Relaxed crystal structures

Zn8Se7S (F-43m), relaxed in r2SCANh:
{"group": "F-43m", "cell": {"a": 11.264}, "sites": [["Zn", "16e", 0.1252, 0.1252, 0.1252], ["Zn", "16e", 0.6216, 0.6216, 0.6216], ["Se", "4a", 0, 0, 0], ["Se", "24g", 0.5006, 0.25, 0.25], ["S", "4b", 0.5, 0.5, 0.5]]}

ZnP2 (P41212), relaxed in r2SCANh:
{"group": "P4_12_12", "cell": {"a": 5.058, "c": 18.453}, "sites": [["Zn", "8b", 0.6544, 0.1376, 0.0508], ["P", "8b", 0.0095, -0.0174, 0.124], ["P", "8b", 0.3188, 0.8029, 0.0593]]}

ZnZrN2 (P3m1), relaxed in r2SCANh:
{"group": "P3m1", "cell": {"a": 3.274, "c": 5.271}, "sites": [["N", "1a", 0, 0, 0], ["Zr", "1b", "1/3", "2/3", 0.1846], ["N", "1c", "2/3", "1/3", 0.442], ["Zn", "1a", 0, 0, 0.6328]]}

ZnTiN2 (P3m1), relaxed in r2SCANh:
{"group": "P3m1", "cell": {"a": 3.059, "c": 5.194}, "sites": [["N", "1a", 0, 0, 0], ["Ti", "1b", "1/3", "2/3", 0.177], ["N", "1c", "2/3", "1/3", 0.4221], ["Zn", "1a", 0, 0, 0.6283]]}

ZnTiN2 (Cm), relaxed in r2SCANh:
{"group": "Cm", "cell": {"a": 5.357, "b": 3.034, "c": 5.197, "beta": 90.51}, "sites": [["Zn", "2a", 0, 0, 0], ["Ti", "2a", 0.3114, 0, 0.4514], ["N", "2a", 0.6723, 0, 0.2053], ["N", "2a", 0.996, 0, 0.6287]]}

Zn3HfTi2N6 (P31m), relaxed in r2SCANh:
{"group": "P31m", "cell": {"a": 5.413, "c": 5.225}, "sites": [["Hf", "1a", 0, 0, 0.182], ["Ti", "2b", "1/3", "2/3", 0.1647], ["N", "3c", 0.3504, 0, -0.0075], ["N", "3c", 0.6646, 0, 0.4218], ["Zn", "3c", 0.3407, 0, 0.6218]]}

Zn4ZrTi3N8 (P3m1), relaxed in r2SCANh:
{"group": "P3m1", "cell": {"a": 6.235, "c": 5.212}, "sites": [["Zr", "1a", 0, 0, 0.191], ["Ti", "3d", 0.4989, 0.5011, 0.1788], ["N", "3d", 0.1756, 0.8244, 0.0022], ["N", "1c", "2/3", "1/3", 0.0105], ["N", "3d", 0.8311, 0.1689, 0.4344], ["N", "1b", "1/3", "2/3", 0.4275], ["Zn", "3d", 0.1699, 0.8301, 0.6321], ["Zn", "1c", "2/3", "1/3", 0.6346]]}

Zn4ZrTi3N8 (Cm), relaxed in r2SCANh:
{"group": "Cm", "cell": {"a": 10.92, "b": 6.191, "c": 5.213, "beta": 90.56}, "sites": [["Zn", "2a", 0, 0, 0], ["Zn", "2a", 0.4972, 0, 0.9979], ["Zn", "4b", 0.2448, 0.2565, 0.9975], ["Zr", "2a", 0.3341, 0, 0.553], ["Ti", "2a", 0.8456, 0, 0.5497], ["Ti", "4b", 0.0906, 0.2576, 0.5435], ["N", "2a", 0.1625, 0, 0.7975], ["N", "2a", 0.507, 0, 0.3669], ["N", "2a", 0.6561, 0, 0.7952], ["N", "2a", 0.9984, 0, 0.3747], ["N", "4b", 0.2441, 0.2635, 0.3678], ["N", "4b", 0.4111, 0.2576, 0.8016]]}

Zn3ZrTi2N6 (P31m), relaxed in r2SCANh:
{"group": "P31m", "cell": {"a": 5.431, "c": 5.219}, "sites": [["Zr", "1a", 0, 0, 0.19], ["Ti", "2b", "1/3", "2/3", 0.1798], ["N", "3c", 0.354, 0, 0.0055], ["N", "3c", 0.6634, 0, 0.4356], ["Zn", "3c", 0.3394, 0, 0.6342]]}

ZrZnPN (P3m1), relaxed in r2SCANh:
{"group": "P3m1", "cell": {"a": 3.568, "c": 5.659}, "sites": [["N", "1a", 0, 0, 0], ["Zr", "1b", "1/3", "2/3", 0.1323], ["P", "1c", "2/3", "1/3", 0.4493], ["Zn", "1a", 0, 0, 0.6487]]}

Zn3ZrTi2N6 (Pna21), relaxed in r2SCANh:
{"group": "Pna2_1", "cell": {"a": 17.312, "b": 6.622, "c": 5.203}, "sites": [["Zn", "4a", 0.0269, 0.128, 0.0004], ["Zn", "4a", 0.3617, 0.1217, 0], ["Zn", "4a", 0.6966, 0.1237, -0.001], ["Ti", "4a", 0.0306, 0.6212, 0.003], ["Zr", "4a", 0.363, 0.6281, 0.0023], ["Ti", "4a", 0.6933, 0.6297, -0.0028], ["N", "4a", 0.0246, 0.6113, 0.633], ["N", "4a", 0.3584, 0.613, 0.6009], ["N", "4a", 0.692, 0.6267, 0.6313], ["N", "4a", 0.0218, 0.1398, 0.6079], ["N", "4a", 0.3624, 0.1312, 0.606], ["N", "4a", 0.7011, 0.1241, 0.6058]]}

Zn3ZrTi2N6 (Cmc21), relaxed in r2SCANh:
{"group": "Cmc2_1", "cell": {"a": 9.491, "b": 5.403, "c": 10.432}, "sites": [["Zr", "4a", 0, 0.6536, 0.095], ["Ti", "8b", 0.3313, 0.6485, 0.0909], ["N", "4a", 0, 0.0178, 0.0042], ["N", "8b", 0.1775, 0.487, 0.0031], ["N", "4a", 0, 0.3352, 0.2237], ["N", "8b", 0.332, 0.3408, 0.2166], ["Zn", "4a", 0, 0.0064, 0.3182], ["Zn", "8b", 0.1696, 0.5023, 0.3176]]}

Zn3Zr2TiN6 (P31m), relaxed in r2SCANh:
{"group": "P31m", "cell": {"a": 5.558, "c": 5.251}, "sites": [["Ti", "1a", 0, 0, 0.172], ["Zr", "2b", "1/3", "2/3", 0.1993], ["N", "3c", 0.3156, 0, 0.0096], ["N", "3c", 0.6678, 0, 0.4472], ["Zn", "3c", 0.3229, 0, 0.6404]]}

Zn3Zr2TiN6 (Pna21), relaxed in r2SCANh:
{"group": "Pna2_1", "cell": {"a": 17.696, "b": 6.727, "c": 5.222}, "sites": [["Zn", "4a", 0.0298, 0.1227, -0.0004], ["Zn", "4a", 0.3619, 0.1276, -0.0005], ["Zn", "4a", 0.6924, 0.1246, 0], ["Zr", "4a", 0.0284, 0.6348, 0.0005], ["Ti", "4a", 0.363, 0.624, -0.0003], ["Zr", "4a", 0.6998, 0.6214, 0.005], ["N", "4a", 0.0259, 0.6234, 0.6025], ["N", "4a", 0.3599, 0.6243, 0.6337], ["N", "4a", 0.693, 0.6106, 0.6038], ["N", "4a", 0.0334, 0.1172, 0.6078], ["N", "4a", 0.3594, 0.1304, 0.6077], ["N", "4a", 0.6871, 0.1366, 0.6089]]}

Zn3ZrTi2N6 (Cc), relaxed in r2SCANh:
{"group": "Cc", "cell": {"a": 5.846, "b": 10.119, "c": 9.911, "beta": 90.25}, "sites": [["Zn", "4a", 0, 0.0094, 0], ["Zn", "4a", 0.0106, 0.338, 0.4945], ["Zn", "4a", 0.339, 0.3319, 0.2278], ["Zr", "4a", 0.3342, 0.3359, 0.7744], ["Ti", "4a", 0.3317, 0.0001, 0.7452], ["Ti", "4a", 0.4888, 0.1683, 0.5097], ["N", "4a", 0.0038, 0.3447, 0.2822], ["N", "4a", 0.0186, 0.0107, 0.7924], ["N", "4a", 0.3161, 0.3313, 0.0165], ["N", "4a", 0.3343, 0.3271, 0.5607], ["N", "4a", 0.34, 0.0021, 0.5539], ["N", "4a", 0.4751, 0.1623, 0.31]]}
